Relaxed surfaces of Hf4CN2 (C2/m)

Miller indices refer to the conventional cell with roughly a = 12.0 Å, b = 3.2 Å, c = 5.5 Å, beta = 116.8°. A slab's termination, or an adsorbate's site, needn't be the most stable one. Unless it was free, the lattice is the bulk crystal's, which may come from another functional.

A (20-1) slab (3 C, 12 Hf and 6 N atoms), relaxed in r2SCAN:
21
Lattice="3.2226 0 0 1.6113 6.0379 0 0 0 27.5298" pbc="T T F"
N 1.613 3.553 7.556
Hf 3.224 5.235 7.595
Hf 3.224 2.17 7.915
C 3.223 0.024 8.831
Hf 1.613 3.991 9.898
N 3.223 2.466 10.14
Hf 1.612 0.794 10.264
Hf 3.223 2.654 12.376
N 1.611 0.963 12.519
Hf 1.611 5.508 12.778
C 1.611 3.45 13.765
Hf 1.611 1.393 14.752
N 1.611 5.937 15.011
Hf 3.222 4.246 15.153
Hf 3.222 0.068 17.265
N 3.222 4.434 17.39
Hf 1.61 2.91 17.632
C 1.61 0.839 18.699
Hf 3.221 4.73 19.615
Hf 3.221 1.665 19.935
N 1.61 3.347 19.973

A (111) slab (10 C, 40 Hf and 20 N atoms), relaxed in r2SCAN:
70
Lattice="6.3949 0 0 -3.0314 12.0027 0 0 0 27.3707" pbc="T T F"
C 6.168 0.254 7.925
N 0.069 9.624 8.531
Hf 0.126 2.151 8.632
N 1.745 3.707 8.579
Hf 3.248 2.097 8.683
N 4.877 3.631 8.72
Hf 1.639 8.031 8.662
Hf -1.47 8.077 8.664
N 3.281 9.439 8.753
Hf 1.717 11.055 8.862
Hf -1.541 11.241 8.933
Hf 3.298 5.124 8.985
Hf 0.086 5.178 9.059
C 1.655 1.281 9.972
C 0.099 7.221 9.97
Hf 1.725 3.297 11.047
Hf 0.147 9.283 11.009
Hf 3.273 9.313 11.014
Hf 4.805 3.324 11.051
N 1.777 11.018 11.068
N 3.291 5 11.151
N -1.472 10.836 11.217
N 0.072 4.814 11.252
Hf 0.027 0.479 11.399
Hf 3.174 0.503 11.437
Hf -1.483 6.488 11.41
Hf 1.668 6.533 11.449
C 3.249 2.54 12.487
C 1.721 8.566 12.465
Hf 0.055 4.628 13.474
Hf 3.329 4.591 13.459
Hf -1.469 10.633 13.459
Hf 1.796 10.588 13.455
N 0.039 0.282 13.609
N -1.482 6.278 13.628
N 1.691 6.101 13.742
N 3.202 0.094 13.761
Hf 1.678 1.746 13.912
Hf 4.808 1.79 13.916
Hf 0.154 7.75 13.897
Hf 3.276 7.787 13.911
C 4.884 3.812 14.906
C 3.355 9.839 14.884
Hf -1.459 5.846 15.922
Hf -2.965 11.875 15.934
Hf 1.692 5.891 15.96
Hf 0.183 11.9 15.972
N 0.137 7.564 16.119
N 1.681 1.542 16.154
N 3.313 7.378 16.22
N 4.828 1.361 16.303
Hf -1.516 9.082 16.324
Hf 1.799 9.054 16.319
Hf 0.062 3.095 16.362
Hf 3.331 3.065 16.356
C 0.11 5.157 17.4
C -1.446 11.097 17.399
Hf 0.123 7.2 18.311
Hf 1.75 1.138 18.438
Hf 3.306 7.254 18.386
Hf 4.888 1.323 18.508
N 3.323 2.939 18.618
Hf 1.679 4.302 18.707
Hf 4.966 4.348 18.709
N 1.727 8.748 18.651
Hf 0.083 10.228 18.739
Hf 3.356 10.281 18.688
N 0.141 2.754 18.839
N -1.536 8.671 18.791
C 3.468 0.122 19.446

A (310) slab (5 C, 20 Hf and 10 N atoms), relaxed in r2SCAN:
35
Lattice="5.5236 0 0 -2.6949 7.1987 0 0 0 26.3916" pbc="T T F"
Hf -1.651 6.905 7.712
N 2.748 4.941 7.971
C 2.906 0.7 8.173
Hf 1.992 2.9 8.26
Hf 1.012 5.858 8.798
N 0.158 3.657 8.937
Hf 4.713 1.73 9.318
Hf -1.579 4.741 9.818
N 2.879 2.743 10.188
Hf 1.972 0.599 10.522
C 0.197 5.729 10.844
Hf 1.031 3.661 11.148
N 0.099 1.525 11.315
Hf 1.989 6.764 11.725
Hf 3.847 2.574 12.226
N 2.888 0.607 12.649
Hf -0.73 5.658 12.897
C 0.134 3.578 13.196
Hf 0.997 1.497 13.495
N 2.903 6.549 13.743
Hf 1.945 4.581 14.166
Hf 3.802 0.391 14.666
N 0.169 5.631 15.076
Hf -0.763 3.494 15.244
C 0.07 1.426 15.548
Hf -1.704 6.556 15.87
N 2.913 4.412 16.204
Hf 1.847 2.414 16.574
Hf 1.078 5.425 17.073
N 0.11 3.499 17.455
Hf 4.779 1.297 17.594
Hf 3.799 4.255 18.132
C 2.885 6.455 18.219
N 3.044 2.215 18.42
Hf 1.919 0.251 18.68

A (201) slab (4 C, 16 Hf and 8 N atoms), relaxed in r2SCAN:
28
Lattice="3.2226 0 0 1.6113 9.7979 0 0 0 25.7539" pbc="T T F"
Hf 3.223 0.479 7.585
N 1.611 8.268 7.841
Hf 1.611 6.062 7.928
C 3.223 4.586 8.167
N 1.611 0.923 8.921
Hf 1.611 3.197 8.982
Hf 3.223 8.4 9.309
Hf 3.223 5.434 10.504
Hf 3.223 0.916 10.681
N 3.223 3.181 10.657
C 3.223 9.307 11.403
N 1.611 5.567 12.017
Hf 1.611 7.824 12.062
Hf 1.611 3.306 12.198
Hf 1.611 0.264 13.556
Hf 3.223 5.544 13.692
N 3.223 7.801 13.737
C 1.611 4.061 14.351
N 3.223 0.389 15.097
Hf 3.223 2.654 15.072
Hf 1.611 7.934 15.25
Hf 1.611 4.968 16.445
Hf 1.611 0.373 16.772
N 1.611 2.648 16.833
C 1.611 8.782 17.587
Hf 3.223 7.306 17.826
N 3.223 5.1 17.913
Hf 3.223 3.091 18.169

A (11-1) slab (4 C, 16 Hf and 8 N atoms), relaxed in r2SCAN:
28
Lattice="6.1898 0 0 -2.9461 5.5112 0 0 0 25.2588" pbc="T T F"
Hf -0.385 2.029 7.728
Hf 1.294 4.952 7.74
C -2.892 5.507 8.32
N 3.839 1.45 8.368
N -0.525 4.065 8.447
Hf 3.655 3.474 9.283
Hf 1.963 0.656 9.376
Hf 5.091 0.739 10.345
Hf 0.488 3.428 10.319
C 0.859 1.386 11.244
N 4.651 2.82 11.213
N 0.271 5.465 11.264
Hf -1.709 4.826 12.12
Hf 2.792 2.044 12.182
Hf -0.276 2.128 13.077
Hf 1.279 4.857 13.139
N 4.056 1.352 14.045
C 1.657 2.786 14.015
N -0.701 4.218 13.995
Hf 2.028 0.744 14.94
Hf 3.616 3.433 14.914
Hf 0.554 3.516 15.883
Hf 5.052 0.698 15.976
N 3.042 0.107 16.812
N -1.322 2.722 16.891
C 2.463 4.176 16.939
Hf 2.902 2.143 17.531
Hf -1.724 4.731 17.519

A (111) slab (5 C, 20 Hf and 10 N atoms), relaxed in r2SCAN with the first 14 atoms held:
35
Lattice="6.1898 0 0 1.5659 6.2003 0 0 0 26.3712" pbc="T T F"
C 4.512 3.774 11.449
Hf 2.558 4.346 12.448
Hf 1.72 1.182 12.479
N 5.92 0.105 12.625
N 6.889 3.129 12.746
Hf 4.899 2.052 12.893
Hf 5.627 5.088 12.924
C 3.673 5.661 13.923
Hf 0.153 0.033 14.922
Hf 0.881 3.068 14.953
N 5.081 1.992 15.1
N 6.05 5.016 15.22
Hf 3.223 0.774 15.398
Hf 4.06 3.939 15.367
N 3.012 2.499 7.574
Hf 4.174 0.575 7.656
Hf 4.961 3.592 7.653
N 3.883 5.576 7.686
Hf 1.194 1.316 8.037
Hf 2.043 4.414 7.973
C 5.38 1.886 8.944
Hf 3.415 2.44 10.022
Hf 4.152 5.472 10.017
N 2.141 4.407 10.136
N 1.518 1.238 10.256
Hf 5.729 0.15 10.395
Hf 6.467 3.203 10.442
C 1.242 1.34 16.39
Hf 5.536 1.953 17.451
Hf 6.144 5.002 17.499
N 4.191 3.897 17.576
Hf 2.464 2.618 17.745
Hf 3.231 5.822 17.711
N 3.55 0.693 17.868
C 6.889 3.332 18.524

A (001) slab (3 C, 12 Hf and 6 N atoms), relaxed in r2SCAN with the first 7 atoms held:
21
Lattice="3.2226 0 0 1.6113 5.9764 0 0 0 28.6418" pbc="T T F"
N 3.223 0.029 12.43
Hf 3.223 2.09 13.375
Hf 3.223 5.382 13.817
N 1.611 1.467 14.762
Hf 1.611 3.392 15.91
C 3.223 4.981 16.061
Hf 3.223 0.595 16.212
N 1.611 3.663 7.786
Hf 1.611 5.49 8.573
Hf 3.223 2.819 8.749
N 3.222 4.926 9.85
Hf 1.61 0.912 10.996
C 3.222 2.47 11.037
Hf 1.612 4.06 11.325
N 3.223 2.513 17.339
Hf 3.222 4.576 18.32
Hf 1.611 1.914 18.732
N 1.611 3.98 19.716
Hf 3.222 0.064 20.725
C 1.611 1.54 21.144
Hf 3.223 3.095 21.094

A (100) slab (3 C, 12 Hf and 6 N atoms), relaxed in r2SCAN:
21
Lattice="3.2226 0 0 0 5.5236 0 0 0 30.7711" pbc="T T F"
N 0 0.107 7.802
Hf 1.611 1.014 8.551
Hf 0 3.913 8.951
C 1.611 2.797 9.944
Hf 0 1.972 11.417
Hf 1.611 4.672 11.426
N 0 0.099 12.621
N 1.611 2.877 12.79
Hf 1.611 0.992 14.036
Hf 0 3.843 14.01
C 0 0.134 15.386
Hf 1.611 4.799 16.735
Hf 0 1.948 16.761
N 1.611 2.914 17.981
N 0 0.169 18.15
Hf 1.611 1.119 19.345
Hf 0 3.819 19.354
C 1.611 2.994 20.828
Hf 0 1.878 21.82
Hf 1.611 4.777 22.22
N 0 0.16 22.969

A (21-1) slab (8 C, 32 Hf and 16 N atoms), relaxed in r2SCAN:
56
Lattice="6.3949 0 0 -1.5084 11.043 0 0 0 25.7127" pbc="T T F"
Hf 1.686 3.687 7.755
Hf 4.713 3.672 7.784
C 3.205 5.256 7.869
N 0.01 7.718 7.86
Hf 4.784 6.732 8.627
N 3.19 2.533 8.744
N 0.005 2.73 8.747
Hf 1.645 6.7 8.703
Hf -0.009 9.386 9.057
Hf 3.317 9.477 9.107
C 4.847 11.007 9.318
Hf 1.531 1.535 9.904
Hf 4.836 1.515 9.988
N 4.86 8.351 10.206
N 1.636 8.553 10.17
Hf 0.035 4.36 10.275
Hf 3.167 4.358 10.318
C 1.59 5.899 10.841
Hf 3.205 7.429 11.37
N 1.605 3.179 11.492
N 4.791 3.42 11.499
Hf 0.071 7.421 11.481
Hf 1.689 10.208 11.639
Hf 4.815 10.226 11.622
C 4.767 0.736 12.14
Hf -0.039 2.295 12.661
Hf 3.218 2.271 12.744
N 3.231 9.07 12.861
N 0.039 9.291 12.851
Hf 1.56 5.047 12.969
Hf 4.817 5.023 13.052
C 0.011 6.582 13.573
Hf 4.849 8.135 14.091
Hf 1.581 8.153 14.073
N -0.012 3.898 14.213
N 3.173 4.139 14.221
Hf 3.199 10.941 14.232
Hf 0.065 10.932 14.343
C 3.188 1.419 14.872
Hf 1.611 2.96 15.395
Hf 4.743 2.958 15.438
N 1.634 9.808 15.543
N 4.805 10.011 15.507
Hf -0.057 5.803 15.724
Hf 3.248 5.783 15.808
C 4.818 7.354 16.395
Hf -0.047 8.885 16.606
Hf 3.278 8.976 16.656
Hf 3.134 0.618 17.01
N 4.773 4.588 16.966
N 1.588 4.785 16.968
Hf -0.005 0.586 17.086
C 1.573 2.062 17.844
Hf 0.065 3.646 17.928
N 3.26 10.643 17.852
Hf 3.092 3.631 17.957

A (101) slab (6 C, 24 Hf and 12 N atoms), relaxed in r2SCAN with the first 18 atoms held:
42
Lattice="3.2226 0 0 0 15.2618 0 0 0 26.8603" pbc="T T F"
C 1.611 13.556 11.267
N 0 2.04 11.361
Hf 0 4.295 11.59
Hf 0 12.003 11.638
Hf 1.611 9.453 12.827
Hf 1.611 1.898 12.875
N 1.611 4.154 13.103
C 0 7.9 13.198
N 1.611 11.646 13.292
Hf 1.611 13.901 13.52
Hf 1.611 6.347 13.568
Hf 0 3.797 14.757
Hf 0 11.504 14.805
N 0 13.759 15.034
C 1.611 2.244 15.128
N 0 5.99 15.222
Hf 0 0.691 15.499
Hf 0 8.245 15.451
Hf 0 0.24 7.83
N 0 13.537 7.775
Hf 1.611 13.069 8.968
C 0 3.978 9.17
Hf 1.611 5.481 9.194
N 1.611 0.206 9.253
N 1.611 7.68 9.548
Hf 1.611 2.455 9.694
Hf 1.611 9.783 9.767
Hf 0 15.125 10.933
Hf 0 7.487 10.968
N 0 9.777 11.155
Hf 1.611 5.85 16.718
Hf 1.611 13.412 16.688
N 1.611 8.111 16.99
N 1.611 0.329 17.242
C 0 11.925 17.234
Hf 1.611 2.691 17.335
Hf 1.611 10.403 17.327
Hf 0 0.515 18.646
Hf 0 7.715 18.57
N 0 2.531 18.792
Hf 0 4.727 19.111
C 1.611 6.232 19.153

A (312) slab (14 C, 56 Hf and 28 N atoms), relaxed in r2SCAN:
98
Lattice="8.4883 0 0 3.8336 14.8876 0 0 0 25.5195" pbc="T T F"
C 8.47 0.38 7.746
Hf 0.712 2.235 7.932
N 7.77 3.98 7.99
N 9.643 11.358 8.021
Hf 6.732 5.736 8.086
Hf 2.504 9.543 8.071
Hf 8.616 13.154 8.062
N 4.885 4.821 8.432
N 6.772 12.279 8.423
Hf 6.055 2.88 8.645
Hf 7.911 10.296 8.622
C 2.583 1.55 8.82
C 4.451 8.928 8.788
Hf 5.537 14.207 8.761
Hf 3.72 6.71 8.874
Hf 3.15 3.649 9.377
N 1.95 5.548 9.425
Hf 5.004 11.06 9.369
Hf 9.27 7.393 9.536
N 3.862 12.926 9.525
Hf 11.147 14.81 9.451
N 9.272 13.73 9.947
N 7.4 6.321 9.989
Hf 8.603 4.385 10.062
Hf 10.508 11.813 10.055
Hf 4.225 0.771 10.182
Hf 6.136 8.203 10.21
C 4.895 2.923 10.51
C 6.798 10.355 10.491
Hf 5.596 5.06 10.821
Hf 7.479 12.509 10.798
N 4.334 6.975 10.934
N 6.232 14.422 10.885
Hf 1.257 1.474 10.983
Hf 3.175 8.931 10.982
N 7.93 0.383 11.541
Hf 2.514 5.859 11.641
N 9.838 7.822 11.55
Hf 4.41 13.307 11.619
Hf 6.681 2.225 11.714
Hf 8.587 9.685 11.71
C 7.381 4.369 11.987
C 9.265 11.824 11.98
Hf 9.93 13.963 12.249
Hf 8.02 6.52 12.274
N 6.779 8.4 12.447
Hf 5.618 10.358 12.448
N 4.862 0.965 12.46
Hf 3.702 2.914 12.468
N 1.862 1.83 13.059
Hf 4.939 7.325 13.071
N 3.778 9.282 13.072
Hf 6.855 14.769 13.052
Hf 11.025 11.162 13.246
Hf 9.115 3.72 13.271
C 9.78 5.858 13.539
C 11.664 13.314 13.532
Hf 8.531 0.57 13.806
Hf 10.459 7.997 13.809
Hf 6.148 4.376 13.901
Hf 8.043 11.823 13.879
N 7.282 2.412 13.979
N 9.207 9.86 13.969
Hf 5.467 1.32 14.536
Hf 7.382 8.751 14.538
N 4.325 3.26 14.635
N 6.223 10.707 14.586
Hf 3.078 5.173 14.721
Hf 4.961 12.623 14.698
C 3.759 7.327 15.028
C 5.662 14.759 15.01
Hf 2.499 2.023 15.337
Hf 4.421 9.48 15.31
Hf 8.537 5.869 15.464
N 3.157 11.361 15.531
Hf 10.442 13.298 15.458
N 1.285 3.952 15.573
N 6.695 4.757 15.995
Hf 9.775 10.289 15.984
Hf 7.898 2.872 16.068
N 8.607 12.134 16.094
Hf 7.407 14.033 16.142
Hf 5.553 6.622 16.15
Hf 6.838 10.972 16.645
C 4.14 1.245 16.699
C 6.107 8.754 16.731
Hf 5.02 3.476 16.759
Hf 2.647 7.386 16.897
Hf 4.503 14.802 16.874
N 3.785 5.403 17.097
N 5.673 12.861 17.088
Hf 8.053 8.139 17.449
Hf 3.825 11.946 17.433
Hf 1.941 4.528 17.458
N 9.402 6.324 17.499
N 11.276 13.702 17.53
Hf 6.012 0.559 17.587
C 6.741 2.415 17.774

A (40-3) slab (6 C, 24 Hf and 12 N atoms), relaxed in r2SCAN with the first 18 atoms held:
42
Lattice="3.2226 0 0 1.6113 16.2749 0 0 0 27.4032" pbc="T T F"
C 1.611 4.755 11.579
Hf 3.223 0.673 11.846
N 1.611 7.5 12.036
Hf 3.223 14.096 12.306
Hf 3.223 5.928 12.661
N 1.611 12.524 12.931
Hf 1.611 3.076 13.121
C 1.611 15.269 13.389
Hf 3.223 11.188 13.657
N 3.223 1.74 13.847
Hf 1.611 8.336 14.116
Hf 1.611 0.168 14.472
N 3.223 6.764 14.742
Hf 1.611 13.591 14.932
C 3.223 9.509 15.199
Hf 1.611 5.428 15.467
N 3.223 12.255 15.657
Hf 3.223 2.576 15.927
N 1.611 13.385 7.816
Hf 3.223 12.168 8.171
Hf 1.611 9.29 8.772
N 3.223 7.69 9.245
Hf 1.611 14.416 9.543
C 3.223 10.464 9.701
Hf 1.611 6.481 10.019
N 3.223 13.175 10.206
Hf 3.223 3.567 10.607
Hf 1.611 11.578 10.906
N 1.611 2 11.12
Hf 3.223 8.827 11.35
Hf 1.611 10.658 16.223
N 1.611 1.03 16.543
Hf 3.223 7.75 16.757
C 1.611 3.754 17.058
Hf 1.611 15.912 17.227
N 1.611 6.531 17.553
Hf 3.223 13.246 17.69
Hf 3.223 4.924 18.014
Hf 1.611 2 18.56
C 1.611 14.158 18.963
N 3.223 0.729 19.292
Hf 3.223 15.438 19.761
